Relaxed structures from a DFT study of the gas-phase protolysis Pt(MeCp)(CH3)3 + N2H4 → Pt(NH2NH)(CH3)3 + MeCpH; MeCpH: 1-methylcyclopentadiene

They can include metastable forms and fragments. Learned potentials proposed many of the starting structures.

A free molecule (3 C, 12 H, 2 N and 1 Pt atoms, singlet), relaxed in ωB97X-D3(BJ):
18
pbc="F F F"
Pt -0.139 -0.275 0.386
C 0.836 0.672 -1.083
H 0.338 1.618 -1.336
H 0.851 0.015 -1.965
H 1.859 0.875 -0.731
C -0.925 1.457 1.066
H -1.639 1.181 1.864
H -1.47 2.029 0.301
H -0.142 2.093 1.509
C -1.756 -0.397 -0.894
H -2.66 -0.652 -0.309
H -1.971 0.54 -1.433
H -1.613 -1.192 -1.648
N 1.428 -0.911 1.563
H 2.343 -0.47 1.527
N 1.341 -1.886 0.497
H 2.105 -1.874 -0.17
H 1.212 -2.824 0.856

The products' complex (9 C, 20 H, 2 N and 1 Pt atoms, singlet), relaxed in ωB97X-D3(BJ):
32
pbc="F F F"
Pt 0.043 0.296 -1.076
C -0.904 2.109 -1.254
H -0.534 2.665 -2.128
H -1.993 1.993 -1.371
H -0.706 2.713 -0.353
C 1.244 0.923 -2.591
H 1.837 1.795 -2.272
H 0.659 1.201 -3.478
H 1.929 0.107 -2.877
C -1.336 -0.381 -2.472
H -1.355 0.247 -3.377
H -1.108 -1.415 -2.788
H -2.36 -0.374 -2.057
C 0.901 -1.02 3.575
H 0.447 -0.681 4.521
H 1.792 -0.397 3.392
H 1.224 -2.064 3.698
C -0.052 -0.871 2.433
C -0.736 0.433 2.11
H -1.458 0.696 2.906
C -1.472 0.139 0.827
H -2.253 0.779 0.42
C -1.291 -1.186 0.512
H -1.835 -1.738 -0.255
C -0.415 -1.802 1.521
H -0.097 -2.849 1.511
N 1.675 -0.949 -0.42
H 1.582 -1.699 0.255
H 2.455 -1.113 -1.046
N 1.674 0.332 0.251
H -0.013 1.258 2.021
H 2.457 0.854 -0.137
